Relaxed crystal structures

Fe2CoRuSb8 (P2/m), relaxed in r2SCAN:
{"group": "P2/m", "cell": {"a": 5.81, "b": 3.254, "c": 13.114, "beta": 89.74}, "sites": [["Fe", "2m", 0.4976, 0, 0.7541], ["Co", "1b", 0, 0.5, 0], ["Ru", "1f", 0, 0.5, 0.5], ["Sb", "2m", 0.3046, 0, 0.9309], ["Sb", "2m", 0.3193, 0, 0.4252], ["Sb", "2n", 0.1903, 0.5, 0.176], ["Sb", "2n", 0.1915, 0.5, 0.6821]]}

Sr2CoFeO6 (I4/mmm), relaxed in r2SCAN:
{"group": "I4/mmm", "cell": {"a": 5.482, "c": 7.493}, "sites": [["Sr", "4d", 0, 0.5, 0.25], ["Co", "2a", 0, 0, 0], ["Fe", "2b", 0, 0, 0.5], ["O", "4e", 0, 0, 0.2407], ["O", "8h", 0.2619, 0.2619, 0]]}
